Relaxed structures from a DFT study of interstitial C near the interface of SiO2 on the polar faces of 4H-SiC

They can include metastable forms and reference structures, such as a clean host or a free molecule. Learned potentials proposed many of the starting structures, and made any amorphous part.

A periodic cell (C92H8O63Si120, charge -2), relaxed in r2SCAN:
283
Lattice="11.0972 0 0 -0.4268 11.089 0 -0.8096 0.6209 25.9901" pbc="T T T"
C 4.063 4.605 0.524
C 9.287 6.046 0.595
C 6.167 6.853 0.649
C 3.215 7.635 0.616
C 8.363 9.077 0.607
C 8.03 1.053 0.726
C 4.977 1.643 0.676
C 0.971 5.327 0.718
C 10.927 0.17 0.803
C 1.931 2.401 0.794
C 7.076 3.917 0.764
C 0.23 8.316 0.794
C 5.357 9.817 0.789
C 2.37 10.577 0.784
C 10.054 3.074 0.871
Si 2.763 5.857 1.145
Si 7.944 7.289 1.105
Si 7.1 10.326 1.245
Si 6.657 2.196 1.331
Si 3.662 2.901 1.267
Si 8.799 4.387 1.347
Si 5.752 5.144 1.273
Si 4.925 8.067 1.321
Si 1.944 8.824 1.334
Si 1.522 0.689 1.417
Si 0.646 3.613 1.4
Si -0.225 6.592 1.387
Si 10.041 9.539 1.355
Si 4.091 11.044 1.377
Si 9.681 1.392 1.526
C 2.777 5.848 3.118
C 7.92 7.325 3.125
C 6.641 2.155 3.226
C 3.66 2.901 3.19
C 8.771 4.38 3.243
C 5.762 5.112 3.185
C 4.916 8.078 3.209
C 1.945 8.809 3.23
C 10.04 9.536 3.245
C 7.083 10.313 3.173
C 1.516 0.678 3.289
C 0.661 3.619 3.285
C -0.203 6.587 3.263
C 4.078 11.041 3.253
C 9.64 1.398 3.357
Si 6.219 0.428 3.846
Si 5.357 3.393 3.836
Si 2.376 4.135 3.825
Si 7.476 5.619 3.809
Si 4.482 6.344 3.792
Si 1.517 7.073 3.828
Si 9.599 7.808 3.843
Si 6.642 8.56 3.785
Si 3.23 1.183 3.872
Si 0.249 1.908 3.929
Si 8.337 2.656 3.876
Si 10.475 4.862 3.873
Si 3.651 9.306 3.857
Si 0.656 10.027 3.876
Si 8.765 10.756 3.887
C 6.204 0.417 5.749
C 5.344 3.377 5.745
C 2.374 4.125 5.744
C 7.469 5.605 5.725
C 4.479 6.341 5.718
C 1.516 7.073 5.738
C 9.606 7.811 5.75
C 6.623 8.561 5.712
C 3.217 1.17 5.775
C 0.232 1.898 5.807
C 8.325 2.639 5.767
C 10.468 4.854 5.765
C 3.635 9.301 5.759
C 0.649 10.029 5.777
C 8.753 10.755 5.778
Si 5.761 5.113 6.344
Si 7.891 7.329 6.343
Si 1.511 0.666 6.404
Si 9.604 1.398 6.379
Si 6.616 2.139 6.371
Si 3.645 2.893 6.385
Si 0.665 3.634 6.377
Si 8.749 4.37 6.358
Si 2.788 5.847 6.371
Si -0.195 6.584 6.356
Si 4.917 8.066 6.352
Si 1.934 8.796 6.38
Si 10.036 9.528 6.387
Si 7.042 10.271 6.381
Si 4.069 11.021 6.387
C 8.749 4.361 8.249
C 5.748 5.114 8.242
C -0.195 6.585 8.246
C 7.883 7.334 8.236
C 1.499 0.67 8.301
C 9.595 1.393 8.261
C 6.603 2.127 8.264
C 3.635 2.888 8.294
C 0.663 3.63 8.264
C 2.779 5.845 8.281
C 4.909 8.063 8.263
C 1.928 8.796 8.283
C 10.031 9.536 8.283
C 7.035 10.277 8.286
C 4.058 11.02 8.293
Si 10.055 3.11 8.849
Si 7.011 3.86 8.834
Si 9.18 6.116 8.825
Si 7.892 0.915 8.913
Si 4.903 1.651 8.939
Si 1.928 2.403 8.925
Si 4.054 4.613 8.916
Si 1.07 5.35 8.905
Si 6.184 6.832 8.885
Si 3.21 7.566 8.913
Si 0.217 8.302 8.898
Si 8.315 9.046 8.901
Si 5.33 9.782 8.918
Si 2.352 10.522 8.915
Si -0.648 11.266 8.907
C 10.059 3.095 10.718
C 6.996 3.849 10.696
C 9.173 6.118 10.683
C 7.888 0.921 10.834
C 1.919 2.409 10.838
C 4.05 4.609 10.833
C 1.063 5.344 10.825
C 6.179 6.829 10.793
C 3.205 7.567 10.828
C 0.205 8.296 10.798
C 8.306 9.046 10.805
C 5.322 9.782 10.834
C 2.339 10.524 10.811
C -0.657 11.272 10.807
C 4.892 1.649 10.878
Si 8.742 4.354 11.113
Si 1.482 0.675 11.415
Si 5.781 5.091 11.399
Si -0.248 6.561 11.402
Si 7.893 7.299 11.395
Si 1.908 8.798 11.423
Si 10.022 9.541 11.404
Si 7.031 10.278 11.45
Si 9.598 1.423 11.458
Si 6.615 2.162 11.457
Si 3.611 2.9 11.505
Si 0.612 3.62 11.459
Si 2.775 5.842 11.459
Si 4.912 8.056 11.469
Si 4.031 10.995 11.485
C 8.741 4.333 12.842
C 1.479 0.669 13.277
C 5.818 5.073 13.288
C -0.282 6.528 13.31
C 7.904 7.265 13.299
C 1.882 8.79 13.304
C 10.019 9.552 13.28
C 7.022 10.273 13.348
C 9.585 1.444 13.446
C 6.622 2.169 13.401
C 0.566 3.618 13.417
C 2.783 5.851 13.372
C 4.921 8.046 13.422
C 4.02 10.972 13.414
C 3.583 2.913 13.48
Si 7.639 5.432 13.818
Si 8.359 2.871 13.9
Si 10.2 4.787 13.865
Si 4.552 6.289 13.935
Si 1.422 7.067 13.906
Si 9.6 7.808 13.861
Si 0.619 10.037 13.894
Si 6.166 0.42 13.981
Si 3.162 1.138 13.977
Si 0.225 1.867 13.998
Si 5.349 3.405 13.975
Si 6.663 8.518 13.977
Si 3.558 9.206 14.046
Si 8.731 10.768 13.95
Si 2.242 4.188 14.054
C 8.724 4.398 15.168
H 1.263 7.143 15.353
O 9.538 7.934 15.497
O 0.663 10.2 15.543
O 6.025 0.424 15.599
O 2.943 1.015 15.612
O 5.5 3.611 15.614
O 4.762 6.146 15.572
O 6.982 8.548 15.615
O 8.733 10.499 15.588
O 0.416 1.651 15.666
O 1.962 4.469 15.673
O 3.324 8.918 15.669
Si 1.513 0.535 16.233
Si 8.48 8.986 16.154
H 8.706 4.438 16.255
Si 5.149 4.894 16.538
H 10.327 1.732 17.095
Si 2.357 5.104 17.121
O 2.418 6.722 17.121
Si 3.052 8.221 17.126
Si 6.15 0.735 17.166
O 7.373 1.769 17.35
O 3.838 4.53 17.416
O 6.219 5.271 17.683
O 8.729 8.908 17.725
O 4.804 1.442 17.751
O 4.503 8.156 17.826
O 1.178 11.482 17.835
O 9.942 1.493 17.95
O 6.01 10.393 17.886
O 2.045 9.083 18.058
O 1.448 4.56 18.344
Si 8.54 2.112 18.416
O 8.647 3.732 18.556
O 8.881 6.42 18.724
Si 5.535 9.054 18.675
Si 1.417 10.291 18.942
Si 8.358 7.94 18.968
O 6.746 8.065 19.078
Si 4.467 2.199 19.156
O 2.906 2.59 19.31
Si 5.803 5.019 19.273
O 5.407 3.464 19.42
Si 8.618 5.028 19.533
O 0.009 9.965 19.645
Si 1.776 3.681 19.692
H 4.745 5.914 19.732
O 8.105 1.389 19.795
O 4.806 9.543 20.017
O 0.407 2.961 20.186
O 7.138 5.207 20.163
O 2.442 10.64 20.163
O 4.896 1.141 20.288
O 9.049 8.495 20.298
O 9.683 4.787 20.709
Si 3.982 10.75 20.689
O 2.294 4.624 20.925
Si 10.072 9.616 20.854
Si 8.591 1.06 21.304
Si -0.626 3.512 21.341
O 9.191 10.899 21.289
O 9.433 2.365 21.784
O 0.863 6.598 21.867
O -0.209 9.002 22.097
O 7.248 0.8 22.185
O 4.376 10.675 22.248
Si 1.497 5.162 22.26
O 0.308 4.079 22.532
Si 0.128 7.627 22.897
Si 5.557 11.402 23.103
O 9.889 6.991 23.484
O 2.37 5.351 23.597
O 7.856 8.639 23.804
O 5.287 1.468 23.966
O 7.546 6.438 24.039
O 1.229 7.923 24.046
C 6.979 7.615 24.058
O 4.143 3.654 24.209
O 8.81 4.535 24.233
O 3.994 8.276 24.22
O 6.084 10.379 24.233
O 4.881 5.961 24.284
O 2.415 10.144 24.343
O 8.641 10.986 24.256
O 2.663 1.593 24.387
O 10.074 2.325 24.445
O 0.048 11.28 24.364
Si 3.585 5.086 24.643
Si 9.153 6.116 24.699
Si 5.306 7.454 24.745
Si 4.118 2.185 24.799
Si 2.504 8.588 24.766
Si 7.549 9.919 24.752
Si 10.198 0.801 24.946
Si 1.545 11.336 24.94
Si 8.909 3.229 25.129
O 7.613 2.132 25.329
O -0.295 5.783 25.345
H 1.04 3.036 25.689
H 6.298 4.541 25.657
H -0.601 8.892 25.687
H 4.504 10.444 25.688

A periodic cell (C92H8O63Si120, charge +2), relaxed in r2SCAN:
283
Lattice="11.0972 0 0 -0.4268 11.089 0 -0.8096 0.6209 25.9901" pbc="T T T"
C 4.031 4.6 0.509
C 9.092 6.248 0.625
C 3.18 7.649 0.588
C 7.984 1.119 0.708
C 4.951 1.644 0.685
C 7.012 3.947 0.749
C 0.9 5.38 0.664
C 6.136 6.881 0.715
C 8.294 9.151 0.7
C 10.885 0.24 0.789
C 1.888 2.441 0.76
C 9.984 3.172 0.789
C 0.203 8.395 0.782
C 5.323 9.847 0.771
C 2.342 10.609 0.752
Si 2.726 5.883 1.118
Si 6.6 2.232 1.348
Si 3.625 2.908 1.261
Si 8.707 4.462 1.309
Si 5.7 5.148 1.3
Si -0.292 6.693 1.342
Si 7.813 7.438 1.342
Si 4.864 8.122 1.315
Si 1.917 8.869 1.321
Si 7.034 10.408 1.257
Si 1.488 0.726 1.396
Si 0.586 3.652 1.358
Si 10.009 9.616 1.378
Si 4.048 11.07 1.379
Si 9.637 1.473 1.494
C 2.73 5.88 3.088
C 6.598 2.205 3.23
C 3.617 2.928 3.178
C 0.611 3.671 3.239
C 8.719 4.447 3.206
C 5.709 5.151 3.192
C -0.26 6.637 3.217
C 7.857 7.394 3.216
C 4.868 8.115 3.202
C 1.907 8.851 3.215
C 7.032 10.375 3.179
C 1.48 0.721 3.269
C 9.598 1.461 3.324
C 10.003 9.595 3.253
C 4.038 11.07 3.253
Si 5.301 3.43 3.846
Si 2.331 4.17 3.809
Si 7.418 5.661 3.835
Si 4.426 6.386 3.806
Si 1.472 7.118 3.808
Si 6.57 8.638 3.828
Si 6.168 0.484 3.862
Si 3.187 1.218 3.873
Si 0.209 1.955 3.911
Si 8.295 2.711 3.867
Si 10.426 4.912 3.854
Si 9.565 7.875 3.866
Si 3.599 9.346 3.866
Si 0.623 10.079 3.876
Si 8.72 10.821 3.89
C 5.306 3.418 5.742
C 2.335 4.162 5.724
C 10.432 4.896 5.742
C 7.43 5.643 5.728
C 4.439 6.381 5.713
C 1.476 7.108 5.717
C 6.579 8.611 5.726
C 6.166 0.459 5.752
C 3.182 1.207 5.767
C 0.197 1.94 5.786
C 8.291 2.685 5.753
C 9.575 7.853 5.75
C 3.6 9.339 5.757
C 0.618 10.069 5.768
C 8.717 10.802 5.771
Si 1.477 0.706 6.403
Si 9.573 1.443 6.378
Si 6.583 2.179 6.375
Si 3.606 2.928 6.387
Si 0.628 3.672 6.371
Si 8.719 4.408 6.36
Si 5.719 5.149 6.352
Si 2.748 5.881 6.37
Si -0.227 6.619 6.356
Si 7.856 7.37 6.352
Si 4.875 8.101 6.367
Si 1.899 8.829 6.38
Si 10.006 9.574 6.391
Si 7.011 10.319 6.394
Si 4.034 11.059 6.394
C 8.72 4.392 8.24
C 5.716 5.143 8.236
C -0.223 6.614 8.236
C 7.853 7.365 8.229
C 1.469 0.701 8.29
C 9.566 1.425 8.254
C 6.574 2.157 8.257
C 3.603 2.917 8.284
C 0.632 3.662 8.254
C 2.748 5.873 8.27
C 4.878 8.093 8.261
C 1.897 8.824 8.271
C 10.001 9.568 8.275
C 7.005 10.31 8.284
C 4.027 11.049 8.287
Si 6.983 3.886 8.838
Si 9.154 6.144 8.825
Si 7.867 0.945 8.921
Si 4.875 1.678 8.944
Si 1.9 2.429 8.927
Si 10.028 3.138 8.854
Si 4.024 4.637 8.919
Si 1.044 5.376 8.911
Si 6.156 6.858 8.889
Si 3.181 7.591 8.917
Si 0.19 8.329 8.901
Si 8.29 9.074 8.904
Si 5.302 9.809 8.926
Si 2.323 10.548 8.916
Si -0.672 11.295 8.911
C 10.039 3.111 10.72
C 6.971 3.866 10.688
C 9.151 6.138 10.673
C 7.867 0.939 10.829
C 1.895 2.429 10.83
C 4.026 4.629 10.824
C 1.041 5.362 10.819
C 6.156 6.847 10.783
C 3.182 7.585 10.821
C 0.182 8.314 10.79
C 8.285 9.062 10.796
C 5.299 9.8 10.828
C 2.314 10.541 10.801
C -0.681 11.294 10.801
C 4.868 1.668 10.87
Si 8.71 4.381 11.112
Si 1.457 0.696 11.419
Si 5.755 5.113 11.401
Si -0.271 6.58 11.408
Si 7.867 7.319 11.397
Si 1.883 8.818 11.43
Si 9.998 9.562 11.41
Si 9.57 1.442 11.476
Si 6.591 2.18 11.467
Si 3.586 2.921 11.513
Si 0.589 3.642 11.471
Si 2.749 5.863 11.469
Si 4.888 8.077 11.476
Si 7.007 10.296 11.454
Si 4.006 11.014 11.49
C 8.736 4.332 12.837
C 1.465 0.683 13.27
C 5.809 5.081 13.278
C -0.294 6.537 13.304
C 7.894 7.27 13.285
C 1.868 8.8 13.299
C 10.006 9.562 13.275
C 7.012 10.278 13.337
C 9.572 1.45 13.45
C 6.608 2.174 13.397
C 0.553 3.629 13.412
C 2.771 5.862 13.371
C 4.91 8.053 13.411
C 4.004 10.979 13.403
C 3.571 2.926 13.467
Si 7.622 5.445 13.819
Si 8.34 2.882 13.908
Si 10.184 4.8 13.872
Si 4.539 6.299 13.947
Si 1.406 7.08 13.917
Si 9.585 7.819 13.865
Si 0.606 10.051 13.899
Si 6.15 0.42 13.981
Si 3.15 1.152 13.978
Si 0.213 1.878 14.017
Si 5.334 3.414 13.982
Si 6.649 8.526 13.98
Si 8.714 10.773 13.967
Si 2.227 4.2 14.063
Si 3.543 9.212 14.057
C 8.701 4.418 15.162
H 1.241 7.155 15.362
O 9.528 7.935 15.49
O 0.661 10.213 15.537
O 6.019 0.373 15.586
O 2.944 1.029 15.603
O 5.501 3.613 15.606
O 4.769 6.144 15.569
O 6.974 8.538 15.604
O 8.716 10.492 15.593
O 0.42 1.66 15.667
O 1.94 4.469 15.668
O 3.324 8.896 15.662
Si 1.52 0.541 16.24
H 8.677 4.458 16.249
Si 8.467 8.977 16.167
Si 5.146 4.889 16.546
H 10.362 1.713 17.134
Si 2.348 5.087 17.127
O 2.4 6.703 17.11
Si 3.064 8.19 17.128
Si 6.186 0.643 17.161
O 7.405 1.681 17.32
O 3.83 4.515 17.4
O 6.216 5.25 17.689
O 8.722 8.867 17.73
O 4.844 1.318 17.771
O 4.52 8.094 17.811
O 6.07 10.294 17.847
O 1.206 11.475 17.83
O 9.966 1.421 17.965
O 2.074 9.073 18.048
O 1.456 4.509 18.346
Si 8.55 2.027 18.406
O 8.628 3.651 18.521
O 8.876 6.353 18.686
Si 5.559 8.985 18.662
Si 1.443 10.277 18.927
Si 8.368 7.872 18.959
Si 4.491 2.113 19.144
O 6.76 7.999 19.105
O 2.915 2.462 19.196
Si 5.799 4.961 19.276
O 5.402 3.401 19.384
Si 8.608 4.956 19.482
Si 1.808 3.544 19.624
O 0.007 9.962 19.577
O 8.113 1.288 19.785
H 4.745 5.847 19.758
O 4.822 9.513 19.985
O 0.426 2.857 20.133
O 7.146 5.133 20.155
O 2.446 10.589 20.181
O 4.89 1.106 20.338
O 9.101 8.411 20.283
O 9.691 4.707 20.645
Si 3.994 10.695 20.685
Si -0.982 9.561 20.787
O 2.405 4.378 20.905
Si 8.616 0.969 21.286
Si -0.618 3.43 21.252
O 9.214 10.797 21.323
O 1.211 6.509 21.722
O 9.461 2.283 21.753
O -0.059 8.926 21.974
O 7.291 0.716 22.218
Si 1.595 4.992 22.168
O 4.415 10.559 22.25
O 0.289 4.056 22.448
Si 0.367 7.531 22.649
O 10.094 6.714 23.003
Si 5.648 11.175 23.102
O 2.344 5.045 23.603
O 1.336 7.788 23.942
O 6.308 9.959 24.016
O 8.666 4.584 24.096
O 5.378 1.129 24.152
O 4.755 5.944 24.227
O 2.75 1.561 24.348
O 4.361 3.558 24.257
Si 9.49 5.987 24.288
O 4.108 8.296 24.308
O 2.344 10.092 24.306
O 8.632 10.97 24.313
O 0.042 11.398 24.337
O 9.97 2.375 24.414
O 6.89 7.027 24.477
Si 3.585 4.932 24.613
O 8.609 8.439 24.638
Si 2.54 8.548 24.711
Si 4.226 2.065 24.796
Si 7.69 9.793 24.847
Si 10.174 0.858 24.922
Si 5.302 7.307 24.859
Si 1.548 11.345 24.889
C 8.168 7.168 25.035
Si 8.794 3.276 25.057
O 7.507 2.205 25.31
O -0.274 5.869 25.258
H 6.197 4.538 25.643
H 1.022 3.06 25.652
H -0.618 9.009 25.678
H 4.478 10.466 25.669

A periodic cell (C92H8O63Si120), relaxed in r2SCAN:
283
Lattice="11.0972 0 0 -0.4268 11.089 0 -0.8096 0.6209 25.9901" pbc="T T T"
C 4.033 4.596 0.515
C 9.088 6.249 0.628
C 3.182 7.644 0.594
C 7.983 1.114 0.722
C 4.954 1.641 0.691
C 0.905 5.38 0.679
C 6.134 6.879 0.725
C 8.293 9.149 0.707
C 10.888 0.234 0.795
C 1.891 2.434 0.765
C 9.989 3.169 0.794
C 7.015 3.945 0.754
C 0.203 8.389 0.787
C 5.325 9.843 0.78
C 2.345 10.604 0.759
Si 2.725 5.873 1.123
Si 3.629 2.9 1.267
Si 8.716 4.463 1.308
Si 5.707 5.145 1.306
Si -0.29 6.679 1.341
Si 7.826 7.422 1.346
Si 4.871 8.114 1.323
Si 1.917 8.86 1.326
Si 7.042 10.399 1.265
Si 1.492 0.721 1.402
Si 6.61 2.229 1.353
Si 0.594 3.65 1.359
Si 10.01 9.606 1.382
Si 4.054 11.063 1.387
Si 9.639 1.468 1.496
C 2.731 5.879 3.093
C 6.598 2.205 3.235
C 3.617 2.927 3.181
C 0.612 3.669 3.24
C 8.719 4.447 3.206
C 5.709 5.15 3.196
C -0.263 6.638 3.22
C 7.853 7.396 3.223
C 4.867 8.115 3.21
C 1.906 8.849 3.218
C 7.03 10.374 3.187
C 1.48 0.719 3.273
C 9.598 1.458 3.326
C 10.002 9.592 3.256
C 4.037 11.07 3.258
Si 5.304 3.428 3.848
Si 2.332 4.167 3.81
Si 7.423 5.66 3.836
Si 4.428 6.384 3.809
Si 1.471 7.114 3.808
Si 6.574 8.632 3.832
Si 6.172 0.48 3.865
Si 3.189 1.214 3.875
Si 0.21 1.952 3.911
Si 8.297 2.709 3.867
Si 10.428 4.91 3.853
Si 9.566 7.869 3.868
Si 3.601 9.342 3.869
Si 0.622 10.074 3.877
Si 8.721 10.816 3.891
C 5.304 3.419 5.744
C 2.333 4.163 5.724
C 10.43 4.896 5.741
C 7.428 5.643 5.731
C 4.438 6.382 5.717
C 1.474 7.109 5.717
C 6.576 8.611 5.732
C 6.163 0.461 5.755
C 3.18 1.208 5.769
C 0.195 1.941 5.785
C 8.29 2.686 5.753
C 9.572 7.853 5.753
C 3.597 9.339 5.76
C 0.615 10.069 5.769
C 8.715 10.802 5.772
Si 1.473 0.707 6.401
Si 9.57 1.443 6.376
Si 6.58 2.181 6.374
Si 3.603 2.931 6.386
Si 0.627 3.673 6.368
Si 8.717 4.409 6.36
Si 5.717 5.152 6.353
Si 2.746 5.882 6.368
Si -0.231 6.62 6.355
Si 7.853 7.371 6.353
Si 4.873 8.103 6.368
Si 1.895 8.831 6.38
Si 10.001 9.574 6.39
Si 7.007 10.32 6.394
Si 4.031 11.061 6.393
C 0.63 3.662 8.249
C 8.719 4.392 8.24
C 5.715 5.144 8.238
C -0.226 6.614 8.235
C 7.851 7.365 8.231
C 1.466 0.702 8.289
C 9.564 1.426 8.251
C 6.572 2.16 8.257
C 3.601 2.918 8.284
C 2.745 5.874 8.27
C 4.875 8.094 8.263
C 1.894 8.825 8.272
C 9.999 9.568 8.276
C 7.004 10.312 8.285
C 4.025 11.05 8.288
Si 10.026 3.139 8.847
Si 6.981 3.89 8.836
Si 9.15 6.145 8.823
Si 7.863 0.949 8.915
Si 4.872 1.682 8.938
Si 1.896 2.433 8.921
Si 4.02 4.641 8.914
Si 1.039 5.378 8.904
Si 6.153 6.861 8.887
Si 3.176 7.594 8.913
Si 0.184 8.331 8.897
Si 8.285 9.076 8.901
Si 5.298 9.812 8.922
Si 2.318 10.551 8.912
Si -0.678 11.298 8.905
C 10.035 3.115 10.71
C 6.97 3.869 10.689
C 9.148 6.139 10.673
C 7.864 0.942 10.827
C 1.892 2.431 10.827
C 4.023 4.631 10.823
C 1.037 5.364 10.816
C 6.153 6.849 10.785
C 3.178 7.587 10.82
C 0.179 8.316 10.789
C 8.282 9.065 10.796
C 5.296 9.802 10.827
C 2.311 10.543 10.801
C -0.684 11.295 10.799
C 4.865 1.671 10.868
Si 8.717 4.374 11.108
Si 1.456 0.695 11.41
Si 5.756 5.112 11.394
Si -0.272 6.58 11.398
Si 7.868 7.317 11.39
Si 1.882 8.817 11.421
Si 9.998 9.562 11.4
Si 7.008 10.296 11.444
Si 9.571 1.443 11.459
Si 6.591 2.181 11.455
Si 3.585 2.921 11.499
Si 0.587 3.641 11.456
Si 2.748 5.862 11.457
Si 4.887 8.076 11.466
Si 4.005 11.014 11.479
C 8.72 4.348 12.833
C 1.459 0.688 13.267
C 5.798 5.088 13.278
C -0.301 6.543 13.3
C 7.886 7.279 13.285
C 1.863 8.805 13.296
C 10 9.568 13.272
C 7.006 10.284 13.334
C 9.565 1.458 13.445
C 6.602 2.18 13.392
C 0.544 3.634 13.409
C 2.763 5.867 13.366
C 4.903 8.058 13.41
C 3.999 10.986 13.4
C 3.564 2.93 13.462
Si 7.619 5.448 13.808
Si 8.338 2.887 13.893
Si 10.178 4.802 13.859
Si 4.534 6.302 13.933
Si 1.403 7.082 13.903
Si 9.581 7.822 13.851
Si 0.603 10.053 13.886
Si 6.149 0.425 13.965
Si 3.146 1.155 13.964
Si 0.208 1.881 14.001
Si 5.329 3.416 13.966
Si 2.224 4.2 14.046
Si 6.646 8.529 13.967
Si 3.541 9.216 14.041
Si 8.711 10.778 13.952
C 8.702 4.417 15.159
H 1.241 7.158 15.35
O 9.525 7.94 15.483
O 0.659 10.212 15.531
O 6.022 0.379 15.578
O 2.94 1.034 15.596
O 5.488 3.611 15.6
O 4.756 6.15 15.566
O 6.968 8.546 15.601
O 8.711 10.499 15.586
O 0.411 1.66 15.663
O 1.949 4.467 15.663
O 3.324 8.906 15.659
Si 8.463 8.982 16.149
Si 1.516 0.543 16.224
H 8.683 4.454 16.246
Si 5.143 4.893 16.529
Si 6.181 0.648 17.147
H 10.346 1.69 17.099
Si 2.352 5.09 17.113
O 2.4 6.707 17.112
Si 3.065 8.194 17.113
O 7.395 1.688 17.329
O 3.835 4.526 17.405
O 6.218 5.249 17.676
O 8.719 8.871 17.718
O 4.838 1.321 17.762
O 4.519 8.097 17.806
O 6.065 10.303 17.846
O 1.206 11.475 17.82
O 9.964 1.424 17.947
O 2.08 9.072 18.048
O 1.461 4.515 18.339
Si 8.552 2.025 18.402
O 8.631 3.648 18.529
O 8.875 6.356 18.685
Si 5.557 8.989 18.653
Si 8.369 7.88 18.946
Si 1.449 10.282 18.917
Si 4.49 2.115 19.135
O 6.761 8.005 19.097
O 2.914 2.464 19.193
Si 5.797 4.962 19.258
O 5.4 3.404 19.378
Si 8.607 4.959 19.481
Si 1.81 3.552 19.617
O 0.017 9.965 19.579
H 4.745 5.85 19.744
O 8.128 1.281 19.783
O 4.824 9.513 19.981
O 0.424 2.867 20.12
O 7.14 5.136 20.145
O 2.454 10.597 20.172
O 4.896 1.108 20.327
O 9.104 8.418 20.269
O 9.688 4.711 20.646
Si 4.003 10.699 20.684
Si -0.972 9.556 20.789
O 2.41 4.378 20.899
Si -0.615 3.434 21.249
Si 8.625 0.966 21.288
O 9.227 10.796 21.322
O 9.468 2.283 21.744
O 1.222 6.506 21.72
O -0.053 8.911 21.968
O 7.296 0.716 22.211
Si 1.606 4.99 22.172
O 4.429 10.566 22.244
O 0.3 4.05 22.438
Si 0.373 7.519 22.66
O 10.109 6.696 23.001
Si 5.659 11.176 23.114
O 2.353 5.036 23.601
O 1.353 7.783 23.938
O 6.32 9.965 24.017
O 5.38 1.136 24.145
O 8.68 4.57 24.089
O 4.747 5.946 24.231
O 4.356 3.554 24.259
Si 9.485 5.987 24.3
O 4.116 8.296 24.314
O 2.341 10.085 24.307
O 8.636 10.967 24.317
O 0.047 11.397 24.342
O 2.757 1.549 24.351
O 9.975 2.367 24.414
O 6.885 7.035 24.462
Si 3.587 4.93 24.631
O 8.618 8.44 24.618
Si 2.549 8.545 24.726
Si 4.228 2.064 24.811
Si 10.176 0.852 24.935
Si 5.312 7.303 24.875
Si 7.702 9.78 24.861
Si 1.55 11.339 24.904
C 8.186 7.15 25.021
Si 8.801 3.272 25.066
O 7.514 2.203 25.31
O -0.27 5.858 25.256
H 6.199 4.539 25.648
H 1.028 3.05 25.658
H -0.619 9.002 25.682
H 4.481 10.46 25.678
